MgGaSbS (R3m)

MgGaSbS was derived from CdGaSbS (R3m; itself a constructed crystal) by replacing Cd by Mg.

HSE06: hybrid DFT (VASP), gave the structure
r2SCAN: meta-GGA DFT (VASP), relaxed for itself
PET-OMat-S: machine-learned potential, relaxed for itself
PBEsol: plane-wave DFT (GPAW), relaxed for itself

Computing times, on virtual CPUs of a shared Intel Xeon server
Method | k-points | One run
HSE06 (VASP) | 4×4×4 | not given
PBEsol (GPAW) | 11×11×11 | 4.4 min on 2 CPUs
r2SCAN (VASP) | 11×11×11 | not given
PET-OMat-S | n/a | under 1 s on 1 CPU
One run is the wall time to compute the 4-atom cell from scratch, at fixed geometry with those k-points, plus any analysis of its bands, orbitals and charges, which differs between methods. Semilocal runs correct the energies, forces and stresses of HSE06 (VASP) for a coarse k-mesh, and a single run's time leaves them out.

Spin-orbit coupling is left out of the properties listed below, though the crystal holds Sb. The formation energy's elemental references include the S8 molecule. The HSE06 k-mesh is coarse, which can put its gap about 0.05 eV off.

data_MgGaSbS
_symmetry_space_group_name_H-M 'R3m'
_symmetry_Int_Tables_number 160
_cell_length_a 4.21
_cell_length_b 4.21
_cell_length_c 20.513
_cell_angle_alpha 90
_cell_angle_beta 90
_cell_angle_gamma 120
loop_
_atom_site_label
_atom_site_fract_x
_atom_site_fract_y
_atom_site_fract_z
S1 0 0 0.3719
Ga1 0 0 0.4878
Mg1 0 0 0.0045
Sb1 0 0 0.8666

Mg has 3 S at 2.53 and 1 Sb at 2.83 Å; Ga has 1 S at 2.38 and 3 Sb at 2.60 Å.

Property | Method and value
Band gap (eV) | HSE06 gives 1.50, r2SCAN gives 1.10, PBEsol gives 0.80
Formation energy (eV/atom) | HSE06 gives −0.781, r2SCAN gives −0.820, PET-OMat-S gives −0.668, PBEsol gives −0.671
Volume per atom (Å³) | HSE06 gives 26.24, r2SCAN gives 26.18, PET-OMat-S gives 26.89, PBEsol gives 25.99
Bulk modulus (GPa) | PET-OMat-S gives 46
Harmonic-mean electron mass (m_e) | r2SCAN gives 0.292
Harmonic-mean hole mass (m_e) | r2SCAN gives 0.17

In HSE06 the gap is indirect; the valence edge is mainly Sb p and Ga p.

At 0 K, PET-OMat-S finds no imaginary vibration in a supercell of 16 atoms.